Relaxed structures from a DFT study of the Si vacancy on Si-terminated CuAl2-type Ta2Si(211)

They can include metastable forms and reference structures, such as a clean host or a free molecule. Learned potentials proposed many of the starting structures, and made any amorphous part.

A slab (Si23Ta48), relaxed in r2SCAN with the first 30 atoms held:
71
Lattice="8.8367 7.8737 0 -6.2795 7.8737 0 0 0 23" pbc="T T F"
Si -0.633 3.919 6.5
Si -1.874 11.793 6.5
Si 3.165 11.793 6.5
Ta -4.425 8.17 6.709
Ta 0.614 8.17 6.709
Ta 5.652 8.17 6.709
Ta 1.886 3.501 7.128
Ta -1.886 6.156 7.082
Ta 3.152 6.156 7.082
Ta 0.646 11.375 7.128
Ta 5.684 11.375 7.128
Ta 1.912 14.03 7.082
Ta -0.614 1.487 7.501
Ta -1.854 9.361 7.501
Ta 3.184 9.361 7.501
Si -4.406 5.739 7.71
Si 0.633 5.739 7.71
Si 5.672 5.739 7.71
Si -3.14 7.558 8.92
Si 1.899 7.558 8.92
Si 6.938 7.558 8.92
Ta -0.652 3.936 9.13
Ta 4.386 3.936 9.13
Ta 3.146 11.81 9.13
Ta 1.886 1.922 9.503
Ta -5.659 7.141 9.548
Ta -0.62 7.141 9.548
Ta 4.418 7.141 9.548
Ta 0.646 9.796 9.503
Ta 5.684 9.796 9.503
Ta -3.11 5.113 9.893
Ta 1.924 5.127 9.902
Ta 0.698 12.988 9.881
Si -0.627 1.501 10.129
Si -1.876 9.369 10.126
Si 3.162 9.36 10.14
Si 0.619 3.335 11.342
Si -0.633 11.207 11.321
Si 4.405 11.201 11.346
Ta 1.889 7.542 11.627
Ta -3.16 7.588 11.583
Ta 6.913 7.596 11.592
Ta -0.63 5.631 11.912
Ta 4.391 5.628 11.873
Ta 3.128 13.502 11.935
Ta -1.909 2.909 11.959
Ta 3.142 2.88 11.973
Ta 1.863 10.754 11.985
Ta -0.588 8.745 12.347
Ta 0.622 0.853 12.377
Ta 4.412 8.722 12.406
Si -3.155 5.166 12.498
Si 0.625 13.038 12.475
Si 1.942 5.125 12.586
Ta 0.674 3.317 13.946
Ta -0.71 11.292 13.902
Si -1.898 6.969 13.997
Ta 4.443 11.191 13.957
Si 1.97 14.864 14.07
Ta 0.572 6.593 14.24
Ta 5.761 6.652 14.232
Ta -3.203 9.181 14.175
Ta -4.394 6.547 14.265
Ta 3.192 6.629 14.315
Ta 1.909 9.212 14.28
Ta 6.951 9.293 14.266
Ta -1.779 4.383 14.484
Ta 1.923 12.242 14.485
Si -0.608 8.932 15.017
Si 0.664 0.969 15.087
Si 4.455 8.819 15.066

A slab (Si23Ta48), relaxed in r2SCAN with the first 30 atoms held:
71
Lattice="8.8367 7.8737 0 -6.2795 7.8737 0 0 0 23" pbc="T T F"
Si -0.633 3.919 6.5
Si -1.874 11.793 6.5
Si 3.165 11.793 6.5
Ta -4.425 8.17 6.709
Ta 0.614 8.17 6.709
Ta 5.652 8.17 6.709
Ta 1.886 3.501 7.128
Ta -1.886 6.156 7.082
Ta 3.152 6.156 7.082
Ta 0.646 11.375 7.128
Ta 5.684 11.375 7.128
Ta 1.912 14.03 7.082
Ta -0.614 1.487 7.501
Ta -1.854 9.361 7.501
Ta 3.184 9.361 7.501
Si -4.406 5.739 7.71
Si 0.633 5.739 7.71
Si 5.672 5.739 7.71
Si -3.14 7.558 8.92
Si 1.899 7.558 8.92
Si 6.938 7.558 8.92
Ta -0.652 3.936 9.13
Ta 4.386 3.936 9.13
Ta 3.146 11.81 9.13
Ta 1.886 1.922 9.503
Ta -5.659 7.141 9.548
Ta -0.62 7.141 9.548
Ta 4.418 7.141 9.548
Ta 0.646 9.796 9.503
Ta 5.684 9.796 9.503
Ta -3.108 5.117 9.892
Ta 1.929 5.118 9.892
Ta 0.691 12.99 9.891
Si -0.619 1.489 10.149
Si -1.874 9.368 10.123
Si 3.163 9.37 10.126
Si 0.602 3.331 11.35
Si -0.633 11.209 11.332
Si 4.399 11.205 11.332
Ta -3.187 7.602 11.588
Ta 1.878 7.595 11.591
Ta 6.905 7.588 11.58
Ta 3.129 2.9 11.95
Ta -0.669 5.637 11.925
Ta 4.367 5.634 11.94
Ta 3.137 13.497 11.937
Ta -1.942 2.897 11.965
Ta 1.865 10.776 11.968
Ta -0.616 8.718 12.359
Ta 4.424 8.713 12.369
Ta 0.62 0.878 12.511
Si -3.156 5.172 12.502
Si 1.869 5.16 12.498
Si 0.623 13.044 12.506
Ta 0.637 3.345 13.944
Ta -0.607 11.197 13.941
Ta 4.445 11.193 13.94
Si -1.91 6.996 14.048
Si 1.884 14.875 13.996
Si 3.147 6.986 14.051
Ta -4.449 6.554 14.207
Ta -3.188 9.311 14.193
Ta 1.862 9.272 14.246
Ta 6.88 9.29 14.237
Ta 0.611 6.546 14.253
Ta 5.65 6.547 14.268
Ta -1.802 4.413 14.51
Ta 3.173 4.422 14.54
Ta 1.959 12.313 14.527
Si -0.601 8.846 15.047
Si 4.441 8.837 15.059

A slab (Si23Ta48), relaxed in r2SCAN with the first 30 atoms held:
71
Lattice="8.8367 7.8737 0 -6.2795 7.8737 0 0 0 23" pbc="T T F"
Si -0.633 3.919 6.5
Si -1.874 11.793 6.5
Si 3.165 11.793 6.5
Ta -4.425 8.17 6.709
Ta 0.614 8.17 6.709
Ta 5.652 8.17 6.709
Ta 1.886 3.501 7.128
Ta -1.886 6.156 7.082
Ta 3.152 6.156 7.082
Ta 0.646 11.375 7.128
Ta 5.684 11.375 7.128
Ta 1.912 14.03 7.082
Ta -0.614 1.487 7.501
Ta -1.854 9.361 7.501
Ta 3.184 9.361 7.501
Si -4.406 5.739 7.71
Si 0.633 5.739 7.71
Si 5.672 5.739 7.71
Si -3.14 7.558 8.92
Si 1.899 7.558 8.92
Si 6.938 7.558 8.92
Ta -0.652 3.936 9.13
Ta 4.386 3.936 9.13
Ta 3.146 11.81 9.13
Ta 1.886 1.922 9.503
Ta -5.659 7.141 9.548
Ta -0.62 7.141 9.548
Ta 4.418 7.141 9.548
Ta 0.646 9.796 9.503
Ta 5.684 9.796 9.503
Ta -3.11 5.118 9.892
Ta 1.931 5.117 9.892
Ta 0.69 12.991 9.892
Si -0.633 1.495 10.123
Si -1.876 9.37 10.126
Si 3.179 9.363 10.149
Si 0.607 3.336 11.332
Si -0.64 11.205 11.332
Si 4.4 11.205 11.349
Ta -3.16 7.595 11.591
Ta 1.867 7.588 11.58
Ta 6.891 7.603 11.588
Ta -1.91 2.901 11.95
Ta -0.672 5.635 11.94
Ta 4.378 5.623 11.936
Ta 3.129 13.511 11.925
Ta 3.106 2.903 11.968
Ta 1.855 10.771 11.965
Ta 0.625 0.844 12.359
Ta -0.615 8.713 12.368
Si -3.17 5.161 12.498
Si 1.864 5.17 12.507
Ta 4.417 8.752 12.513
Si 0.643 13.046 12.501
Ta 0.633 3.323 13.941
Ta -0.594 11.194 13.939
Ta 4.434 11.22 13.943
Si 3.126 7 13.997
Si 1.888 14.87 14.048
Si -1.892 6.986 14.052
Ta 5.629 6.548 14.209
Ta -3.177 9.271 14.245
Ta 1.843 9.289 14.236
Ta 6.885 9.309 14.191
Ta -4.428 6.546 14.254
Ta 0.611 6.547 14.269
Ta -1.867 4.422 14.54
Ta 3.2 4.439 14.528
Ta 1.995 12.289 14.51
Si 0.639 0.972 15.046
Si -0.597 8.838 15.058

A slab (Si23Ta48), relaxed in r2SCAN with the first 30 atoms held:
71
Lattice="8.8367 7.8737 0 -6.2795 7.8737 0 0 0 23" pbc="T T F"
Si -0.633 3.919 6.5
Si -1.874 11.793 6.5
Si 3.165 11.793 6.5
Ta -4.425 8.17 6.709
Ta 0.614 8.17 6.709
Ta 5.652 8.17 6.709
Ta 1.886 3.501 7.128
Ta -1.886 6.156 7.082
Ta 3.152 6.156 7.082
Ta 0.646 11.375 7.128
Ta 5.684 11.375 7.128
Ta 1.912 14.03 7.082
Ta -0.614 1.487 7.501
Ta -1.854 9.361 7.501
Ta 3.184 9.361 7.501
Si -4.406 5.739 7.71
Si 0.633 5.739 7.71
Si 5.672 5.739 7.71
Si -3.14 7.558 8.92
Si 1.899 7.558 8.92
Si 6.938 7.558 8.92
Ta -0.652 3.936 9.13
Ta 4.386 3.936 9.13
Ta 3.146 11.81 9.13
Ta 1.886 1.922 9.503
Ta -5.659 7.141 9.548
Ta -0.62 7.141 9.548
Ta 4.418 7.141 9.548
Ta 0.646 9.796 9.503
Ta 5.684 9.796 9.503
Ta -3.108 5.118 9.886
Ta 1.925 5.114 9.882
Ta 0.685 12.993 9.897
Si -0.623 1.491 10.15
Si 3.161 9.373 10.118
Si -1.863 9.358 10.159
Si 0.605 3.315 11.34
Si 4.404 11.21 11.323
Si -0.636 11.201 11.352
Ta -3.188 7.58 11.588
Ta 1.845 7.614 11.579
Ta 6.907 7.588 11.584
Ta -0.638 5.618 11.914
Ta 4.384 5.646 11.933
Ta 3.133 13.5 11.94
Ta -1.94 2.912 11.976
Ta 3.112 2.903 11.978
Ta 1.88 10.788 11.952
Ta 4.42 8.72 12.349
Ta 0.621 0.859 12.509
Si -3.151 5.169 12.5
Si 1.893 5.166 12.467
Ta -0.609 8.724 12.518
Si 0.624 13.038 12.514
Ta 0.611 3.402 13.944
Ta -0.56 11.166 13.941
Ta 4.414 11.202 13.925
Si -1.904 6.945 13.988
Si 3.122 7.053 14.032
Si 1.893 14.87 14.012
Ta -3.28 9.172 14.125
Ta -4.451 6.477 14.246
Ta 0.613 6.468 14.209
Ta 1.849 9.322 14.194
Ta 6.835 9.252 14.194
Ta 5.621 6.538 14.279
Ta 3.236 4.543 14.55
Ta -1.875 4.39 14.561
Ta 1.909 12.296 14.566
Si 4.412 8.855 15.049
Si 2.071 2.788 15.966

A slab (Si23Ta48), relaxed in r2SCAN with the first 30 atoms held:
71
Lattice="8.8367 7.8737 0 -6.2795 7.8737 0 0 0 23" pbc="T T F"
Si -0.633 3.919 6.5
Si -1.874 11.793 6.5
Si 3.165 11.793 6.5
Ta -4.425 8.17 6.709
Ta 0.614 8.17 6.709
Ta 5.652 8.17 6.709
Ta 1.886 3.501 7.128
Ta -1.886 6.156 7.082
Ta 3.152 6.156 7.082
Ta 0.646 11.375 7.128
Ta 5.684 11.375 7.128
Ta 1.912 14.03 7.082
Ta -0.614 1.487 7.501
Ta -1.854 9.361 7.501
Ta 3.184 9.361 7.501
Si -4.406 5.739 7.71
Si 0.633 5.739 7.71
Si 5.672 5.739 7.71
Si -3.14 7.558 8.92
Si 1.899 7.558 8.92
Si 6.938 7.558 8.92
Ta -0.652 3.936 9.13
Ta 4.386 3.936 9.13
Ta 3.146 11.81 9.13
Ta 1.886 1.922 9.503
Ta -5.659 7.141 9.548
Ta -0.62 7.141 9.548
Ta 4.418 7.141 9.548
Ta 0.646 9.796 9.503
Ta 5.684 9.796 9.503
Ta -3.111 5.116 9.888
Ta 1.923 5.121 9.883
Ta 0.682 12.985 9.905
Si 3.162 9.37 10.119
Si -0.62 1.487 10.155
Si -1.868 9.36 10.159
Si 0.618 3.32 11.336
Si 4.409 11.204 11.326
Si -0.633 11.194 11.365
Ta -3.214 7.582 11.574
Ta 1.842 7.606 11.577
Ta 6.91 7.582 11.584
Ta -0.636 5.611 11.901
Ta 4.389 5.652 11.911
Ta 3.136 13.494 11.941
Ta -1.93 2.906 11.98
Ta 3.125 2.909 11.976
Ta 1.885 10.774 11.951
Ta 4.424 8.715 12.353
Ta 0.615 0.861 12.544
Si -3.148 5.166 12.505
Si 1.896 5.164 12.485
Ta -0.633 8.726 12.501
Si 0.627 13.025 12.527
Ta 0.584 3.397 13.908
Ta 4.414 11.198 13.929
Si -1.929 6.949 13.959
Si 3.1 7.046 13.999
Ta -0.604 11.173 14.01
Si 1.868 14.84 14.016
Ta -4.468 6.484 14.235
Ta 0.584 6.497 14.196
Ta -3.221 9.229 14.161
Ta 1.87 9.339 14.194
Ta 6.868 9.255 14.217
Ta 5.588 6.52 14.259
Ta -1.836 4.376 14.543
Ta 3.185 4.552 14.607
Ta 1.932 12.273 14.572
Si 4.426 8.843 15.047
Si -2.127 10.626 16.023
